Relaxed surfaces of TiMnNiCoSb2 (R3m)

Miller indices refer to the conventional cell with roughly a = 4.2 Å, c = 20.4 Å. A slab's termination, or an adsorbate's site, needn't be the most stable one. Unless it was free, the lattice is the bulk crystal's, which may come from another functional.

A (0001) slab (2 Co, 2 Mn, 2 Ni, 4 Sb and 2 Ti atoms, net moment 7.5 μB), relaxed in r2SCAN with the first 6 atoms held:
12
Lattice="4.1599 0 0 -2.0799 3.6026 0 0 0 26.5951" pbc="T T F"
Sb 2.08 1.201 10.751
Ni 0 2.402 11.555
Mn 0 0 12.448
Sb 0 2.402 14.147
Co 0 0 15.023
Ti 2.08 1.201 15.81
Sb 0 0 7.439
Co 2.08 1.201 8.238
Ti 0 2.402 8.987
Sb 0 0 17.572
Ni 2.08 1.201 18.32
Mn 0 2.402 19.1

A (11-20) slab (5 Co, 5 Mn, 5 Ni, 10 Sb and 5 Ti atoms, net moment 20 μB), relaxed in r2SCAN:
30
Lattice="7.2051 0 0 2.4017 6.7968 0 0 0 23.0198" pbc="T T F"
Sb 2.425 1.778 7.174
Sb 7.278 5.169 7.194
Mn 4.868 3.454 7.44
Ti 0.025 0.023 7.532
Ni 7.22 2.548 7.485
Co 4.839 6.045 7.553
Ni 3.565 2.522 9.402
Mn 8.379 3.456 9.414
Co 8.442 6.034 9.421
Ti 5.938 6.768 9.367
Sb 5.952 1.734 9.455
Sb 3.572 5.067 9.476
Ti 7.202 0.01 11.51
Sb 2.386 1.724 11.51
Ni 7.189 2.55 11.51
Mn 4.79 3.415 11.51
Sb 7.178 5.156 11.51
Co 4.764 5.996 11.51
Sb 3.572 5.067 13.543
Sb 5.952 1.734 13.565
Ni 3.565 2.522 13.618
Mn 8.379 3.456 13.605
Co 8.442 6.034 13.598
Ti 5.938 6.768 13.653
Ti 0.025 0.023 15.488
Ni 7.22 2.548 15.534
Co 4.839 6.045 15.467
Mn 4.868 3.454 15.579
Sb 2.425 1.778 15.846
Sb 7.278 5.169 15.825

A (01-18) slab (5 Co, 5 Mn, 5 Ni, 10 Sb and 5 Ti atoms, net moment 20.1 μB), relaxed in r2SCAN with the first 6 atoms held:
30
Lattice="4.1599 0 0 0 11.7681 0 0 0 23.0799" pbc="T T F"
Mn 0 0.027 11.547
Sb 0 2.968 11.547
Ti 0 5.889 11.517
Sb 0 8.854 11.549
Ni 2.08 10.298 11.511
Co 2.08 4.455 11.568
Sb 0 2.848 7.211
Sb 0 8.762 7.284
Ni 2.08 4.332 7.509
Mn 0 5.759 7.502
Co 2.08 10.288 7.524
Ti 0 11.684 7.475
Ni 0 1.466 9.44
Ti 2.08 8.833 9.401
Sb 2.08 0.046 9.496
Mn 2.08 2.949 9.454
Sb 2.08 5.899 9.472
Co 0 7.361 9.489
Sb 2.08 0.049 13.598
Co 0 1.483 13.624
Ti 2.08 2.941 13.64
Sb 2.08 5.909 13.63
Ni 0 7.344 13.592
Mn 2.08 8.824 13.621
Co 2.08 10.295 15.54
Ni 2.08 4.276 15.555
Mn 0 5.786 15.608
Ti 0 11.686 15.603
Sb 0 8.79 15.838
Sb 0 2.807 15.869

A (01-12) slab (4 Co, 4 Mn, 4 Ni, 8 Sb and 4 Ti atoms, net moment 14.2 μB), relaxed in r2SCAN with the first 12 atoms held:
24
Lattice="4.1599 0 0 0 7.2087 0 0 0 26.6015" pbc="T T F"
Ti 2.08 6.013 10.747
Mn 0 2.444 10.759
Ni 2.08 1.201 11.594
Co 0 4.872 11.617
Sb 0 0.043 12.458
Sb 2.08 3.645 12.457
Ti 0 4.813 14.143
Mn 2.08 1.244 14.156
Ni 0 0.001 14.99
Co 2.08 3.671 15.014
Sb 0 2.445 15.854
Sb 2.08 6.052 15.855
Mn 2.08 3.656 7.496
Ti 0 7.197 7.518
Ni 0 2.365 8.183
Co 2.08 6.106 8.291
Sb 2.08 1.271 9.044
Sb 0 4.803 9.034
Ti 2.08 3.625 17.566
Mn 0 7.205 17.587
Co 0 2.461 18.359
Ni 2.08 5.995 18.394
Sb 2.08 1.243 19.143
Sb 0 4.816 19.244
